Relaxed structures: Ti5B6

In Ti5B6, one Ti atom in 20 (site 3 of 3) was replaced by Zr, Nb or Hf. All runs used one cell of 44 atoms, in which the atoms and the lattice relaxed.

Zr substituting for Ti (site 3 of 3) in Ti5B6 (Cmmm), 1 in 20, relaxed in r2SCAN:
44
Lattice="0 0 6.56 6.095 0 3.28 1.5237 11.1731 -3.28" pbc="T T T"
Ti 1.516 6.842 -1.64
B 1.525 9.347 -1.64
B 3.047 10.28 -1.64
Ti 1.51 2.521 0.013
B 1.505 5.132 0.029
B 3.047 6.125 0.028
Ti 3.047 8.628 0
Ti 1.524 11.161 0
Ti 4.571 11.16 0.001
B 1.525 0.872 1.64
B 3.048 1.807 1.64
Ti 3.048 4.361 1.64
Ti 1.517 6.843 1.64
Ti 4.578 6.843 1.64
B 1.524 9.349 1.64
B 4.571 9.351 1.64
B 3.045 10.277 1.64
B 6.097 10.277 1.64
Ti 1.51 2.521 3.267
Ti 4.585 2.521 3.267
B 1.505 5.132 3.251
B 4.59 5.132 3.251
B 3.047 6.125 3.252
B 6.095 6.098 3.28
Ti 3.047 8.628 3.28
Ti 6.095 8.628 3.28
Ti 1.524 11.161 3.28
Ti 4.571 11.16 3.279
B 1.522 0.867 4.92
B 4.573 0.867 4.92
B 3.047 1.768 4.92
B 6.093 1.806 4.92
Zr 3.048 4.318 4.92
Ti 6.104 4.358 4.92
Ti 4.579 6.843 4.92
B 4.571 9.35 4.92
B 6.095 10.28 4.92
Ti 4.585 2.521 6.573
B 4.59 5.132 6.589
B 6.095 6.098 6.56
Ti 6.095 8.628 6.56
B 4.57 0.872 8.2
B 6.097 1.806 8.2
Ti 6.086 4.358 8.2

Zr substituting for Ti (site 3 of 3) in Ti5B6 (Cmmm), 1 in 20, relaxed in PBEsol:
44
Lattice="0 0 6.5023 6.0702 0 3.2512 1.5175 11.108 -3.2512" pbc="T T T"
Ti 1.51 6.801 -1.626
B 1.518 9.288 -1.626
B 3.035 10.219 -1.626
Ti 1.504 2.511 0.013
B 1.499 5.097 0.03
B 3.035 6.09 0.028
Ti 3.035 8.573 0
Ti 1.518 11.097 0
Ti 4.553 11.096 0
B 1.519 0.869 1.626
B 3.035 1.803 1.626
Ti 3.035 4.336 1.626
Ti 1.51 6.803 1.626
Ti 4.56 6.803 1.626
B 1.517 9.29 1.626
B 4.552 9.292 1.626
B 3.033 10.215 1.626
B 6.073 10.215 1.626
Ti 1.504 2.511 3.238
Ti 4.566 2.511 3.238
B 1.499 5.097 3.222
B 4.571 5.098 3.222
B 3.035 6.09 3.223
B 6.07 6.066 3.251
Ti 3.035 8.573 3.251
Ti 6.071 8.574 3.251
Ti 1.518 11.097 3.251
Ti 4.553 11.096 3.251
B 1.515 0.865 4.877
B 4.555 0.864 4.877
B 3.035 1.762 4.877
B 6.068 1.801 4.877
Zr 3.035 4.292 4.877
Ti 6.078 4.333 4.877
Ti 4.56 6.802 4.877
B 4.552 9.29 4.877
B 6.07 10.219 4.877
Ti 4.566 2.511 6.515
B 4.571 5.098 6.532
B 6.07 6.066 6.502
Ti 6.071 8.574 6.502
B 4.551 0.869 8.128
B 6.072 1.801 8.128
Ti 6.062 4.333 8.128

Nb substituting for Ti (site 3 of 3) in Ti5B6 (Cmmm), 1 in 20, relaxed in r2SCAN:
44
Lattice="0 0 6.5321 6.0821 0 3.2661 1.5206 11.1276 -3.2661" pbc="T T T"
Ti 1.511 6.803 -1.633
B 1.52 9.312 -1.633
B 3.041 10.242 -1.633
Ti 1.518 2.536 0.002
B 1.516 5.08 0.009
B 3.041 6.074 0.011
Ti 3.042 8.586 -0.001
Ti 1.521 11.122 0
Ti 4.562 11.125 -0.002
B 1.52 0.876 1.633
B 3.041 1.807 1.633
Ti 3.041 4.341 1.633
Ti 1.515 6.8 1.633
Ti 4.567 6.8 1.633
B 1.521 9.312 1.633
B 4.562 9.313 1.633
B 3.041 10.243 1.633
B 6.082 10.244 1.633
Ti 1.518 2.536 3.264
Ti 4.564 2.537 3.264
B 1.516 5.08 3.257
B 4.566 5.08 3.257
B 3.041 6.074 3.255
B 6.082 6.059 3.266
Ti 3.042 8.586 3.267
Ti 6.081 8.589 3.266
Ti 1.521 11.122 3.266
Ti 4.562 11.125 3.268
B 1.52 0.878 4.899
B 4.563 0.878 4.899
B 3.041 1.807 4.899
B 6.084 1.805 4.899
Nb 3.041 4.323 4.899
Ti 6.087 4.331 4.899
Ti 4.571 6.803 4.899
B 4.561 9.312 4.899
B 6.082 10.242 4.899
Ti 4.564 2.537 6.534
B 4.566 5.08 6.541
B 6.082 6.059 6.532
Ti 6.081 8.589 6.532
B 4.562 0.876 8.165
B 6.08 1.805 8.165
Ti 6.077 4.332 8.165

Nb substituting for Ti (site 3 of 3) in Ti5B6 (Cmmm), 1 in 20, relaxed in PBEsol:
44
Lattice="0 0 6.4763 6.0582 0 3.2381 1.5145 11.0646 -3.2381" pbc="T T T"
Ti 1.506 6.764 -1.619
B 1.514 9.254 -1.619
B 3.029 10.182 -1.619
Ti 1.512 2.525 0.002
B 1.51 5.048 0.009
B 3.029 6.042 0.011
Ti 3.03 8.533 0
Ti 1.515 11.059 0
Ti 4.544 11.062 -0.002
B 1.514 0.874 1.619
B 3.029 1.802 1.619
Ti 3.029 4.316 1.619
Ti 1.509 6.762 1.619
Ti 4.549 6.761 1.619
B 1.515 9.254 1.619
B 4.544 9.255 1.619
B 3.029 10.183 1.619
B 6.058 10.183 1.619
Ti 1.512 2.525 3.236
Ti 4.546 2.525 3.236
B 1.51 5.048 3.229
B 4.548 5.048 3.229
B 3.029 6.042 3.227
B 6.058 6.028 3.238
Ti 3.03 8.533 3.239
Ti 6.058 8.537 3.238
Ti 1.515 11.059 3.238
Ti 4.544 11.062 3.24
B 1.514 0.875 4.857
B 4.544 0.875 4.857
B 3.029 1.803 4.857
B 6.06 1.801 4.857
Nb 3.029 4.299 4.857
Ti 6.062 4.308 4.857
Ti 4.552 6.764 4.857
B 4.544 9.254 4.857
B 6.058 10.182 4.857
Ti 4.546 2.525 6.478
B 4.548 5.048 6.485
B 6.058 6.028 6.476
Ti 6.058 8.537 6.476
B 4.544 0.874 8.095
B 6.057 1.8 8.095
Ti 6.054 4.308 8.095

Hf substituting for Ti (site 3 of 3) in Ti5B6 (Cmmm), 1 in 20, relaxed in r2SCAN:
44
Lattice="0 0 6.5539 6.0908 0 3.2769 1.5227 11.1565 -3.2769" pbc="T T T"
Ti 1.516 6.83 -1.638
B 1.523 9.335 -1.638
B 3.045 10.266 -1.638
Ti 1.51 2.524 0.012
B 1.507 5.113 0.021
B 3.045 6.108 0.021
Ti 3.045 8.614 0
Ti 1.523 11.147 0
Ti 4.568 11.147 0.001
B 1.524 0.873 1.638
B 3.045 1.807 1.638
Ti 3.046 4.349 1.638
Ti 1.518 6.827 1.638
Ti 4.573 6.827 1.638
B 1.523 9.335 1.638
B 4.568 9.337 1.638
B 3.044 10.265 1.638
B 6.092 10.265 1.638
Ti 1.51 2.524 3.264
Ti 4.581 2.524 3.265
B 1.507 5.113 3.255
B 4.584 5.114 3.255
B 3.045 6.108 3.256
B 6.091 6.084 3.277
Ti 3.045 8.614 3.277
Ti 6.091 8.614 3.277
Ti 1.523 11.147 3.277
Ti 4.568 11.147 3.276
B 1.522 0.871 4.915
B 4.569 0.871 4.915
B 3.045 1.784 4.915
B 6.089 1.807 4.915
Hf 3.046 4.319 4.915
Ti 6.094 4.349 4.915
Ti 4.575 6.83 4.915
B 4.568 9.336 4.915
B 6.091 10.266 4.915
Ti 4.581 2.524 6.566
B 4.584 5.114 6.575
B 6.091 6.084 6.554
Ti 6.091 8.614 6.554
B 4.567 0.873 8.192
B 6.093 1.807 8.192
Ti 6.088 4.349 8.192

Hf substituting for Ti (site 3 of 3) in Ti5B6 (Cmmm), 1 in 20, relaxed in PBEsol:
44
Lattice="0 0 6.4975 6.0666 0 3.2487 1.5167 11.0934 -3.2487" pbc="T T T"
Ti 1.51 6.791 -1.624
B 1.517 9.277 -1.624
B 3.033 10.206 -1.624
Ti 1.504 2.513 0.012
B 1.501 5.081 0.023
B 3.033 6.076 0.022
Ti 3.033 8.561 0
Ti 1.517 11.084 0
Ti 4.55 11.085 0.001
B 1.518 0.87 1.624
B 3.033 1.803 1.624
Ti 3.033 4.326 1.624
Ti 1.511 6.789 1.624
Ti 4.556 6.789 1.624
B 1.516 9.278 1.624
B 4.55 9.279 1.624
B 3.032 10.205 1.624
B 6.068 10.205 1.624
Ti 1.504 2.513 3.236
Ti 4.563 2.513 3.236
B 1.501 5.081 3.226
B 4.565 5.081 3.226
B 3.033 6.076 3.227
B 6.067 6.053 3.249
Ti 3.033 8.561 3.249
Ti 6.067 8.561 3.249
Ti 1.517 11.084 3.249
Ti 4.55 11.085 3.248
B 1.515 0.869 4.873
B 4.552 0.868 4.873
B 3.033 1.777 4.873
B 6.065 1.802 4.873
Hf 3.033 4.292 4.873
Ti 6.07 4.325 4.873
Ti 4.557 6.791 4.873
B 4.55 9.278 4.873
B 6.067 10.206 4.873
Ti 4.563 2.513 6.51
B 4.565 5.081 6.52
B 6.067 6.053 6.498
Ti 6.067 8.561 6.497
B 4.549 0.871 8.122
B 6.069 1.802 8.122
Ti 6.064 4.325 8.122
